Relaxed surfaces of V5W2Ti2Cd5 (P4/mmm)

Miller indices refer to the conventional cell with roughly a = 3.1 Å, c = 25.2 Å. A slab's termination, or an adsorbate's site, needn't be the most stable one. Unless it was free, the lattice is the bulk crystal's, which may come from another functional.

A (001) slab (10 Cd, 4 Ti, 10 V and 4 W atoms), relaxed in r2SCAN with the first 20 atoms held:
28
Lattice="4.3339 0 0 0 4.3339 0 0 0 37.669" pbc="T T F"
Ti 0 0 11.676
Ti 2.167 2.167 11.676
V 2.167 0 13.242
V 0 2.167 13.242
W 0 0 14.727
W 2.167 2.167 14.727
V 2.167 0 16.273
V 0 2.167 16.273
V 0 0 17.729
V 2.167 2.167 17.729
V 2.167 0 19.184
V 0 2.167 19.184
W 0 0 20.731
W 2.167 2.167 20.731
V 2.167 0 22.216
V 0 2.167 22.216
Ti 0 0 23.781
Ti 2.167 2.167 23.781
Cd 2.167 0 25.887
Cd 0 2.167 25.887
Cd 0 0 7.451
Cd 2.167 2.167 7.451
Cd 2.167 0 9.633
Cd 0 2.167 9.633
Cd 0 0 28.049
Cd 2.167 2.167 28.049
Cd 2.167 0 30.354
Cd 0 2.167 30.354

A (112) slab (30 Cd, 12 Ti, 30 V and 12 W atoms), relaxed in r2SCAN with the first 36 atoms held:
84
Lattice="4.3339 0 0 0 25.5114 0 0 0 28.9367" pbc="T T F"
W 2.167 1.854 11.775
V 0 3.318 12.027
Cd 2.167 15.999 12.015
Ti 2.167 4.86 12.293
Ti 0 18.074 12.372
V 2.167 19.617 12.638
Cd 0 6.936 12.651
W 0 21.081 12.891
Cd 2.167 9.104 13.025
V 2.167 22.605 13.153
Cd 0 11.283 13.401
V 0 24.039 13.401
V 2.167 25.473 13.648
Cd 2.167 13.463 13.776
W 0 1.486 13.911
V 2.167 2.949 14.163
Cd 0 15.631 14.15
Ti 0 4.492 14.429
Ti 2.167 17.706 14.508
Cd 2.167 6.568 14.787
V 0 19.249 14.774
W 2.167 20.712 15.026
Cd 0 8.736 15.16
V 0 22.237 15.289
Cd 2.167 10.915 15.536
V 2.167 23.671 15.536
V 0 25.105 15.783
Cd 0 13.095 15.912
W 2.167 1.118 16.046
V 0 2.581 16.298
Cd 2.167 15.263 16.286
Ti 2.167 4.124 16.564
Ti 0 17.338 16.643
Cd 0 6.2 16.922
V 2.167 18.881 16.909
W 0 20.344 17.162
Cd 0 14.441 7.595
Cd 2.167 16.541 7.873
Ti 0 18.712 8.258
V 2.167 20.356 8.515
W 0 21.778 8.702
Cd 0 11.789 8.907
V 2.167 23.225 9.018
V 0 24.747 9.257
V 2.167 0.716 9.516
Cd 2.167 13.803 9.524
W 0 2.201 9.703
V 2.167 3.603 9.981
Cd 0 16.234 10.005
Cd 0 9.11 10.125
Ti 0 5.171 10.215
Ti 2.167 18.371 10.244
Cd 2.167 7.183 10.389
V 0 19.965 10.493
W 2.167 21.426 10.793
Cd 2.167 11.163 10.975
V 0 22.939 11.021
V 2.167 24.403 11.256
V 0 0.347 11.52
Cd 0 13.653 11.639
Cd 2.167 8.547 17.298
V 2.167 21.852 17.417
V 0 23.307 17.681
V 2.167 24.771 17.916
Cd 0 11.038 17.963
W 0 0.772 18.143
V 2.167 2.234 18.444
Cd 0 15.018 18.551
Ti 0 3.828 18.691
Ti 2.167 17.027 18.722
Cd 2.167 13.091 18.812
Cd 2.167 5.967 18.93
V 0 18.594 18.956
W 2.167 19.997 19.234
Cd 0 8.398 19.412
V 0 21.482 19.42
V 2.167 22.963 19.68
V 0 24.485 19.919
Cd 2.167 10.412 20.032
W 2.167 0.421 20.234
V 0 1.844 20.422
Ti 2.167 3.49 20.678
Cd 0 5.657 21.062
Cd 2.167 7.757 21.341

A (001) slab (20 Cd, 8 Ti, 20 V and 8 W atoms), relaxed in r2SCAN:
56
Lattice="6.1291 0 0 0 6.1291 0 0 0 39.8806" pbc="T T F"
Cd 4.597 1.532 7.568
Cd 4.597 4.597 7.568
Cd 0.079 0 9.536
Cd 2.985 0 9.536
Cd 0.079 3.065 9.536
Cd 2.985 3.065 9.536
Cd 4.597 1.532 11.728
Cd 4.597 4.597 11.728
Cd 1.532 1.532 11.79
Cd 1.532 4.597 11.79
Ti 3.066 0 13.863
Ti 6.127 0 13.863
Ti 3.066 3.065 13.863
Ti 6.127 3.065 13.863
V 1.532 1.532 15.449
V 4.597 1.532 15.449
V 1.532 4.597 15.449
V 4.597 4.597 15.449
W 3.065 0 16.937
W 6.128 0 16.937
W 3.065 3.065 16.937
W 6.128 3.065 16.937
V 1.532 1.532 18.48
V 4.597 1.532 18.478
V 1.532 4.597 18.48
V 4.597 4.597 18.478
V 0 0 19.94
V 3.065 0 19.94
V 0 3.065 19.94
V 3.065 3.065 19.94
V 1.532 1.532 21.403
V 4.597 1.532 21.401
V 1.532 4.597 21.403
V 4.597 4.597 21.401
W 0.001 0 22.944
W 3.064 0 22.944
W 0.001 3.065 22.944
W 3.064 3.065 22.944
V 1.532 1.532 24.431
V 4.597 1.532 24.432
V 1.532 4.597 24.431
V 4.597 4.597 24.432
Ti 0.002 0 26.018
Ti 3.063 0 26.018
Ti 0.002 3.065 26.018
Ti 3.063 3.065 26.018
Cd 4.597 1.532 28.091
Cd 4.597 4.597 28.091
Cd 1.532 1.532 28.153
Cd 1.532 4.597 28.153
Cd 3.144 0 30.345
Cd 6.05 0 30.345
Cd 3.144 3.065 30.345
Cd 6.05 3.065 30.345
Cd 1.532 1.532 32.313
Cd 1.532 4.597 32.313

A (001) slab (10 Cd, 4 Ti, 10 V and 4 W atoms), relaxed in r2SCAN with the first 18 atoms held:
28
Lattice="4.3339 0 0 0 4.3339 0 0 0 37.6807" pbc="T T F"
W 0 0 12.527
W 2.167 2.167 12.527
V 2.167 0 14.073
V 0 2.167 14.073
V 0 0 15.529
V 2.167 2.167 15.529
V 2.167 0 16.984
V 0 2.167 16.984
W 0 0 18.531
W 2.167 2.167 18.531
V 2.167 0 20.016
V 0 2.167 20.016
Ti 0 0 21.582
Ti 2.167 2.167 21.582
Cd 2.167 0 23.688
Cd 0 2.167 23.688
Cd 0 0 25.887
Cd 2.167 2.167 25.887
Cd 2.167 0 7.442
Cd 0 2.167 7.442
Ti 0 0 9.466
Ti 2.167 2.167 9.466
V 2.167 0 11.041
V 0 2.167 11.041
Cd 2.167 0 28.121
Cd 0 2.167 28.121
Cd 0 0 30.476
Cd 2.167 2.167 30.476

A (110) slab (30 Cd, 12 Ti, 30 V and 12 W atoms), relaxed in r2SCAN:
84
Lattice="4.3339 0 0 0 25.1406 0 0 0 25.5748" pbc="T T F"
Cd 0 10.351 7.105
Cd 0 14.79 7.105
Cd 2.167 8.21 7.243
Cd 2.167 12.57 7.163
Cd 2.167 16.931 7.243
Ti 0 6.028 7.421
Ti 0 19.113 7.421
W 0 2.992 7.483
V 2.167 4.411 7.497
V 2.167 20.729 7.497
W 0 22.148 7.483
V 0 0 7.565
V 2.167 1.515 7.579
V 2.167 23.626 7.579
Cd 0 12.57 9.437
V 0 4.537 9.524
Ti 2.167 6.139 9.47
Cd 0 8.237 9.483
Cd 2.167 10.405 9.481
Cd 2.167 14.736 9.481
Cd 0 16.904 9.483
Ti 2.167 19.002 9.47
V 0 20.603 9.524
V 2.167 0 9.593
V 0 1.499 9.603
W 2.167 3.039 9.606
W 2.167 22.101 9.606
V 0 23.642 9.603
V 0 0 11.737
V 2.167 1.477 11.738
W 0 3.068 11.732
V 2.167 4.576 11.71
Ti 0 6.12 11.677
Cd 2.167 8.175 11.679
Cd 0 10.364 11.698
Cd 2.167 12.57 11.689
Cd 0 14.776 11.698
Cd 2.167 16.966 11.679
Ti 0 19.02 11.677
V 2.167 20.565 11.71
W 0 22.072 11.732
V 2.167 23.663 11.738
V 2.167 0 13.84
V 0 1.477 13.838
W 2.167 3.068 13.843
W 2.167 22.073 13.843
V 0 23.663 13.838
V 0 4.575 13.865
Ti 2.167 6.12 13.898
Cd 0 8.175 13.895
Cd 2.167 10.364 13.876
Cd 0 12.57 13.884
Cd 2.167 14.776 13.876
Cd 0 16.966 13.895
Ti 2.167 19.021 13.898
V 0 20.565 13.865
V 0 0 15.983
V 2.167 1.498 15.973
W 0 3.039 15.969
W 0 22.102 15.969
V 2.167 23.642 15.973
V 2.167 4.537 16.051
Ti 0 6.139 16.104
Cd 2.167 8.237 16.092
Cd 0 10.405 16.093
Cd 2.167 12.57 16.136
Cd 0 14.736 16.093
Cd 2.167 16.904 16.092
Ti 0 19.002 16.104
V 2.167 20.604 16.051
V 2.167 0 18.011
V 0 1.515 17.997
V 0 23.626 17.997
W 2.167 2.992 18.092
V 0 4.411 18.078
V 0 20.73 18.078
W 2.167 22.148 18.092
Ti 2.167 6.028 18.154
Ti 2.167 19.112 18.154
Cd 0 8.21 18.331
Cd 0 16.931 18.331
Cd 0 12.57 18.41
Cd 2.167 10.352 18.468
Cd 2.167 14.789 18.468

A (102) slab (40 Cd, 16 Ti, 40 V and 16 W atoms, net moment 0.8 μB), relaxed in r2SCAN with the first 48 atoms held:
112
Lattice="6.1291 0 0 0 25.877 0 0 0 28.5267" pbc="T T F"
V 0 23.699 11.781
V 3.065 23.699 11.781
Cd 1.532 6.112 12.225
Cd 4.597 6.112 12.225
V 1.532 18.977 12.207
V 4.597 18.977 12.207
Cd 0 12.91 12.305
Cd 3.065 12.91 12.305
W 0 0.739 12.492
W 3.065 0.739 12.492
V 1.532 21.922 12.925
V 4.597 21.922 12.925
Ti 0 3.703 13.215
Ti 3.065 3.703 13.215
Cd 1.532 10.398 13.27
Cd 4.597 10.398 13.27
Ti 0 17.093 13.325
Ti 3.065 17.093 13.325
V 1.532 24.751 13.614
V 4.597 24.751 13.614
W 0 20.057 14.047
W 3.065 20.057 14.047
Cd 0 7.886 14.234
Cd 3.065 7.886 14.234
V 1.532 1.819 14.332
V 4.597 1.819 14.332
Cd 1.532 14.684 14.315
Cd 4.597 14.684 14.315
V 0 22.974 14.758
V 3.065 22.974 14.758
Cd 1.532 5.386 15.202
Cd 4.597 5.386 15.202
V 1.532 18.251 15.184
V 4.597 18.251 15.184
Cd 0 12.184 15.282
Cd 3.065 12.184 15.282
W 0 0.013 15.469
W 3.065 0.013 15.469
V 1.532 21.197 15.902
V 4.597 21.197 15.902
Ti 0 2.977 16.192
Ti 3.065 2.977 16.192
Cd 1.532 9.672 16.247
Cd 4.597 9.672 16.247
Ti 0 16.367 16.302
Ti 3.065 16.367 16.302
V 1.532 24.025 16.592
V 4.597 24.025 16.592
Ti 3.065 18.441 7.607
Ti 0 18.471 7.594
W 3.065 21.339 8.243
Cd 1.528 15.933 8.253
Cd 4.601 15.933 8.253
W 0 21.564 8.311
V 0 24.438 8.928
V 3.065 24.477 8.922
Cd 0 13.466 9.101
Cd 3.065 13.47 9.092
V 1.534 19.724 9.262
V 4.596 19.724 9.262
W 3.065 1.354 9.634
W 0 1.579 9.679
V 1.541 22.62 9.935
V 4.588 22.62 9.935
Cd 1.533 11.033 10.081
Cd 4.596 11.033 10.081
Ti 0 4.324 10.321
Ti 3.065 4.269 10.28
Ti 0 17.765 10.304
Ti 3.065 17.752 10.319
V 1.527 25.515 10.657
V 4.602 25.515 10.657
Cd 0 8.547 11.004
Cd 3.065 8.55 11.007
W 0 20.808 11.106
W 3.065 20.779 11.102
Cd 1.531 15.35 11.304
Cd 4.598 15.35 11.304
V 1.526 2.534 11.354
V 4.603 2.534 11.354
W 0 19.294 17.049
W 3.065 19.301 17.052
V 1.533 1.087 17.268
V 4.596 1.087 17.268
Cd 0 7.259 17.33
Cd 3.065 7.259 17.329
Cd 1.533 14.156 17.695
Cd 4.597 14.156 17.695
V 0 22.265 17.718
V 3.065 22.273 17.72
V 1.534 17.461 18.081
V 4.595 17.461 18.081
Cd 1.533 4.806 18.151
Cd 4.596 4.806 18.151
Cd 0 11.568 18.479
Cd 3.065 11.565 18.478
W 0 25.214 18.49
W 3.065 25.221 18.492
V 1.523 20.502 18.726
V 4.606 20.502 18.726
Ti 0 2.356 19.053
Ti 3.065 2.355 19.058
V 1.538 23.395 19.426
V 4.591 23.395 19.426
Cd 1.533 9.034 19.516
Cd 4.597 9.034 19.516
V 1.53 0.61 20.2
V 4.599 0.61 20.2
Cd 0 6.504 20.567
Cd 3.065 6.505 20.566
Cd 1.532 3.867 21.074
Cd 4.597 3.867 21.074

A (101) slab (40 Cd, 16 Ti, 40 V and 16 W atoms, net moment 3.3 μB), relaxed in r2SCAN with the first 44 atoms held:
112
Lattice="6.1291 0 0 3.0645 25.3267 0 0 0 27.6277" pbc="T T F"
Cd 1.532 11.922 11.665
Cd 4.597 11.922 11.665
V 3.065 24.585 11.665
V 6.129 24.585 11.665
W 3.065 2.238 12.029
W 6.129 2.238 12.029
Cd 4.597 16.301 12.199
Cd 7.661 16.301 12.199
Ti 3.065 5.267 12.398
Ti 6.129 5.267 12.398
V 4.597 19.946 12.643
V 7.661 19.946 12.643
Cd 3.065 9.541 12.919
Cd 6.129 9.541 12.919
V 4.597 22.955 13.01
V 7.661 22.955 13.01
V 1.532 0.518 13.363
V 4.597 0.518 13.363
Cd 3.065 13.932 13.454
Cd 6.129 13.932 13.454
V 1.532 3.527 13.729
V 4.597 3.527 13.729
Ti 3.065 18.206 13.975
Ti 6.129 18.206 13.975
Cd 1.532 7.172 14.174
Cd 4.597 7.172 14.174
W 3.065 21.234 14.344
W 6.129 21.234 14.344
Cd 1.532 11.551 14.707
Cd 4.597 11.551 14.707
V 3.065 24.214 14.707
V 6.129 24.214 14.707
W 3.065 1.868 15.071
W 6.129 1.868 15.071
Cd 4.597 15.93 15.241
Cd 7.661 15.93 15.241
Ti 3.065 4.896 15.44
Ti 6.129 4.896 15.44
V 4.597 19.575 15.685
V 7.661 19.575 15.685
Cd 3.065 9.17 15.961
Cd 6.129 9.17 15.961
V 4.597 22.584 16.052
V 7.661 22.584 16.052
Cd 3.064 14.518 7.399
Cd 6.137 14.527 7.405
Ti 6.134 19.128 8.006
Ti 3.085 19.198 7.987
Cd 1.533 12.146 8.412
Cd 4.601 12.149 8.408
W 6.28 21.926 8.379
W 2.904 22.113 8.415
V 3.128 24.959 8.693
V 6.065 24.963 8.687
Cd 4.594 16.687 8.878
Cd 7.677 16.698 8.89
W 5.966 2.45 9.086
W 3.215 2.623 9.095
Ti 6.135 5.327 9.329
Ti 3.066 5.395 9.37
Cd 3.066 9.806 9.577
Cd 6.13 9.815 9.585
V 4.617 20.388 9.622
V 7.665 20.334 9.657
V 4.593 23.316 9.96
V 7.639 23.31 10.011
V 1.527 0.903 10.314
V 4.578 0.894 10.361
Cd 3.066 14.305 10.423
Cd 6.131 14.307 10.423
V 1.552 3.834 10.681
V 4.598 3.871 10.728
Cd 1.524 7.506 10.874
Cd 4.607 7.505 10.879
Ti 3.079 18.54 10.862
Ti 6.118 18.523 10.875
W 3.067 21.625 11.33
W 6.126 21.609 11.329
V 1.532 0.161 16.384
V 4.595 0.162 16.383
V 1.53 3.155 16.746
V 4.596 3.158 16.738
Ti 3.065 17.802 16.934
Ti 6.13 17.802 16.934
Cd 4.596 6.876 17.244
Cd 1.531 6.882 17.251
W 3.064 20.819 17.409
W 6.131 20.82 17.409
V 3.07 23.855 17.703
V 6.123 23.855 17.705
W 3.066 1.554 18.128
W 6.124 1.556 18.127
Cd 1.532 10.635 18.241
Cd 4.597 10.636 18.245
Ti 3.057 4.572 18.386
Ti 6.132 4.572 18.39
Cd 3.065 13.212 18.365
Cd 6.13 13.212 18.366
Cd 4.598 15.76 18.365
Cd 7.662 15.759 18.364
V 4.597 19.081 18.622
V 7.662 19.076 18.626
V 4.598 22.219 18.933
V 7.663 22.23 18.933
V 4.595 25.136 19.251
V 7.659 25.156 19.26
Cd 3.065 8.405 19.638
Cd 6.126 8.406 19.639
V 4.595 2.955 19.725
V 1.531 2.982 19.766
Cd 1.531 5.971 20.449
Cd 4.595 5.964 20.446

A (112) slab (30 Cd, 12 Ti, 30 V and 12 W atoms), relaxed in r2SCAN with the first 30 atoms held:
84
Lattice="4.3339 0 0 0 25.5114 0 0 0 27.4738" pbc="T T F"
Ti 0 4.492 11.562
Ti 2.167 17.706 11.641
Cd 2.167 6.568 11.92
V 0 19.249 11.907
W 2.167 20.712 12.159
Cd 0 8.736 12.293
V 0 22.237 12.422
Cd 2.167 10.915 12.669
V 2.167 23.671 12.669
V 0 25.105 12.916
Cd 0 13.095 13.045
W 2.167 1.118 13.179
V 0 2.581 13.431
Cd 2.167 15.263 13.419
Ti 2.167 4.124 13.697
Ti 0 17.338 13.776
V 2.167 18.881 14.042
Cd 0 6.2 14.055
W 0 20.344 14.295
Cd 2.167 8.367 14.429
V 2.167 21.868 14.557
Cd 0 10.547 14.805
V 0 23.303 14.805
V 2.167 24.737 15.052
Cd 2.167 12.726 15.18
W 0 0.75 15.315
V 2.167 2.213 15.567
Cd 0 14.894 15.554
Ti 0 3.756 15.833
Ti 2.167 16.97 15.912
Ti 2.167 18.586 7.468
Cd 2.167 7.398 7.644
V 0 20.061 7.775
Cd 0 9.539 7.894
W 2.167 21.483 7.959
V 0 22.935 8.242
Cd 2.167 11.681 8.28
V 2.167 24.382 8.503
Cd 0 13.854 8.587
V 0 0.307 8.8
W 2.167 1.824 8.982
Cd 2.167 15.927 8.957
V 0 3.203 9.248
Ti 2.167 4.774 9.432
Ti 0 18.013 9.462
Cd 0 6.786 9.579
V 2.167 19.61 9.774
W 0 21.075 10.066
Cd 2.167 9.111 10.193
V 2.167 22.581 10.315
Cd 0 11.3 10.509
V 0 24.029 10.578
V 2.167 25.48 10.807
Cd 2.167 13.474 10.885
W 0 1.475 11.079
V 2.167 2.95 11.29
Cd 0 15.61 11.255
Cd 2.167 5.852 16.22
V 0 18.513 16.184
W 2.167 19.987 16.395
Cd 0 7.988 16.589
V 0 21.494 16.667
V 2.167 22.945 16.897
Cd 2.167 10.162 16.965
V 0 24.393 17.159
Cd 0 12.352 17.281
W 2.167 0.387 17.408
V 0 1.851 17.7
Cd 2.167 14.677 17.896
Ti 2.167 3.448 18.013
Ti 0 16.688 18.041
V 2.167 18.26 18.226
Cd 0 5.536 18.516
W 0 19.638 18.492
V 2.167 21.155 18.675
Cd 2.167 7.609 18.887
V 0 22.592 18.971
Cd 0 9.781 19.194
V 2.167 24.038 19.233
W 0 25.49 19.516
Cd 2.167 11.923 19.58
V 2.167 1.4 19.699
Cd 0 14.064 19.831
Ti 0 2.876 20.004

A (100) slab (40 Cd, 16 Ti, 40 V and 16 W atoms), relaxed in r2SCAN with the first 56 atoms held:
112
Lattice="6.1291 0 0 0 25.1406 0 0 0 28.5304" pbc="T T F"
V 1.532 1.455 11.967
V 4.597 1.455 11.967
V 1.532 4.487 11.967
V 4.597 4.487 11.967
Cd 1.532 8.159 11.967
Cd 4.597 8.159 11.967
Cd 1.532 12.57 11.967
Cd 4.597 12.57 11.967
Cd 1.532 16.982 11.967
Cd 4.597 16.982 11.967
V 1.532 20.654 11.967
V 4.597 20.654 11.967
V 1.532 23.685 11.967
V 4.597 23.685 11.967
V 0 0 13.499
V 3.065 0 13.499
W 0 3.002 13.499
W 3.065 3.002 13.499
Ti 0 6.053 13.499
Ti 3.065 6.053 13.499
Cd 0 10.359 13.499
Cd 3.065 10.359 13.499
Cd 0 14.782 13.499
Cd 3.065 14.782 13.499
Ti 0 19.088 13.499
Ti 3.065 19.088 13.499
W 0 22.139 13.499
W 3.065 22.139 13.499
V 1.532 1.455 15.031
V 4.597 1.455 15.031
V 1.532 4.487 15.031
V 4.597 4.487 15.031
Cd 1.532 8.159 15.031
Cd 4.597 8.159 15.031
Cd 1.532 12.57 15.031
Cd 4.597 12.57 15.031
Cd 1.532 16.982 15.031
Cd 4.597 16.982 15.031
V 1.532 20.654 15.031
V 4.597 20.654 15.031
V 1.532 23.685 15.031
V 4.597 23.685 15.031
V 0 0 16.564
V 3.065 0 16.564
W 0 3.002 16.564
W 3.065 3.002 16.564
Ti 0 6.053 16.564
Ti 3.065 6.053 16.564
Cd 0 10.359 16.564
Cd 3.065 10.359 16.564
Cd 0 14.782 16.564
Cd 3.065 14.782 16.564
Ti 0 19.088 16.564
Ti 3.065 19.088 16.564
W 0 22.139 16.564
W 3.065 22.139 16.564
V 0 0 7.418
V 3.065 0 7.417
W 0 2.98 7.514
W 3.065 2.982 7.513
Ti 0 5.878 7.532
Ti 3.065 5.878 7.531
Ti 0 19.262 7.532
Ti 3.065 19.262 7.531
W 0 22.161 7.514
W 3.065 22.158 7.513
Cd 1.532 8.191 8.743
Cd 4.597 8.191 8.743
Cd 1.532 16.95 8.743
Cd 4.597 16.95 8.743
V 1.532 1.485 8.873
V 4.597 1.485 8.873
V 1.532 4.448 8.946
V 4.597 4.448 8.946
V 1.532 20.693 8.946
V 4.597 20.693 8.946
V 1.532 23.655 8.873
V 4.597 23.655 8.873
Cd 0 10.374 10.212
Cd 3.065 10.374 10.212
Cd 0 14.766 10.212
Cd 3.065 14.767 10.212
V 0 0 10.397
V 3.065 0 10.397
Ti 0 6.085 10.416
Ti 3.065 6.086 10.416
Ti 0 19.055 10.416
Ti 3.065 19.055 10.416
W 0 2.981 10.452
W 3.065 2.981 10.452
W 0 22.16 10.452
W 3.065 22.159 10.452
V 1.532 1.395 17.909
V 4.597 1.395 17.909
V 1.532 4.444 17.905
V 4.597 4.444 17.905
V 1.532 20.697 17.905
V 4.597 20.697 17.905
V 1.532 23.746 17.909
V 4.597 23.746 17.909
Cd 1.532 12.57 18.024
Cd 4.597 12.57 18.024
Cd 1.532 7.817 18.429
Cd 4.597 7.817 18.429
Cd 1.532 17.324 18.429
Cd 4.597 17.324 18.429
Cd 0 10.15 19.744
Cd 3.065 10.15 19.744
Cd 0 14.99 19.744
Cd 3.065 14.99 19.744
Cd 1.532 12.57 20.949
Cd 4.597 12.57 20.949
